Relaxed surfaces of Ba2CuO4 (I4/mmm)

Miller indices refer to the conventional cell with roughly a = 4.0 Å, c = 12.9 Å. A slab's termination, or an adsorbate's site, needn't be the most stable one. Unless it was free, the lattice is the bulk crystal's, which may come from another functional.

A (001) slab (4 Ba, 2 Cu and 8 O atoms), relaxed in r2SCAN:
14
Lattice="4.007 0 0 0 4.007 0 0 0 26.0565" pbc="T T F"
O 0 0 7.917
Ba 2.004 2.004 7.975
Cu 0 0 9.801
O 2.004 0 9.775
O 0 2.004 9.775
Ba 2.004 2.004 11.629
O 0 0 11.703
Ba 0 0 14.428
O 2.004 2.004 14.354
O 2.004 0 16.281
O 0 2.004 16.281
Cu 2.004 2.004 16.255
Ba 0 0 18.081
O 2.004 2.004 18.139
